Relaxed crystal structures

Nb21S8 (I4/m), relaxed in r2SCAN:
{"group": "I4/m", "cell": {"a": 16.84, "c": 3.369}, "sites": [["Nb", "2a", 0, 0, 0], ["Nb", "8h", 0.0198, 0.2775, 0], ["Nb", "8h", 0.0816, 0.5497, 0], ["Nb", "8h", 0.1852, 0.3838, 0], ["Nb", "8h", 0.1909, 0.8015, 0], ["Nb", "8h", 0.3656, 0.4516, 0], ["S", "8h", 0.0643, 0.1371, 0], ["S", "8h", 0.2129, 0.6356, 0]]}

Nb3Tc2 (P4/mmm), relaxed in r2SCAN:
{"group": "P4/mmm", "cell": {"a": 3.189, "c": 16.143}, "sites": [["Nb", "1a", 0, 0, 0], ["Nb", "1d", 0.5, 0.5, 0.5], ["Nb", "2g", 0, 0, 0.1961], ["Nb", "2g", 0, 0, 0.3926], ["Tc", "2h", 0.5, 0.5, 0.0983], ["Tc", "2h", 0.5, 0.5, 0.2949]]}

Nb2PdIn (Pmma), relaxed in r2SCAN:
{"group": "Pmma", "cell": {"a": 4.419, "b": 3.454, "c": 9.311}, "sites": [["Nb", "2e", 0.25, 0, 0.1195], ["Nb", "2f", 0.25, 0.5, 0.8748], ["Pd", "2e", 0.25, 0, 0.6308], ["In", "2f", 0.25, 0.5, 0.3798]]}

Nb2PdIn (Fm-3m), relaxed in r2SCAN:
{"group": "Fm-3m", "cell": {"a": 6.62}, "sites": [["Nb", "8c", 0.25, 0.25, 0.25], ["Pd", "4a", 0, 0, 0], ["In", "4b", 0.5, 0.5, 0.5]]}

Nb2PdIn (I4/mmm), relaxed in r2SCAN:
{"group": "I4/mmm", "cell": {"a": 3.889, "c": 9.29}, "sites": [["Nb", "4d", 0, 0.5, 0.25], ["Pd", "2a", 0, 0, 0], ["In", "2b", 0, 0, 0.5]]}

Nb6PtCu (Pm-3), relaxed in PBEsol:
{"group": "Pm-3", "cell": {"a": 5.099}, "sites": [["Nb", "6f", 0.2489, 0, 0.5], ["Pt", "1a", 0, 0, 0], ["Cu", "1b", 0.5, 0.5, 0.5]]}

Nb3MoRu (Cmcm), relaxed in r2SCAN:
{"group": "Cmcm", "cell": {"a": 4.523, "b": 16.225, "c": 4.517}, "sites": [["Nb", "4c", 0, 0.0549, 0.25], ["Nb", "4c", 0, 0.2502, 0.25], ["Nb", "4c", 0, 0.4459, 0.25], ["Mo", "4c", 0, 0.6514, 0.25], ["Ru", "4c", 0, 0.8491, 0.25]]}

LaNb2Ge2 (I4/mmm), relaxed in r2SCAN:
{"group": "I4/mmm", "cell": {"a": 4.136, "c": 12.221}, "sites": [["La", "2a", 0, 0, 0], ["Nb", "4d", 0, 0.5, 0.25], ["Ge", "4e", 0, 0, 0.3925]]}

Nb3Tc2 (I4/mmm), relaxed in r2SCAN:
{"group": "I4/mmm", "cell": {"a": 3.187, "c": 16.185}, "sites": [["Nb", "2a", 0, 0, 0], ["Nb", "4e", 0, 0, 0.195], ["Tc", "4e", 0, 0, 0.4012]]}
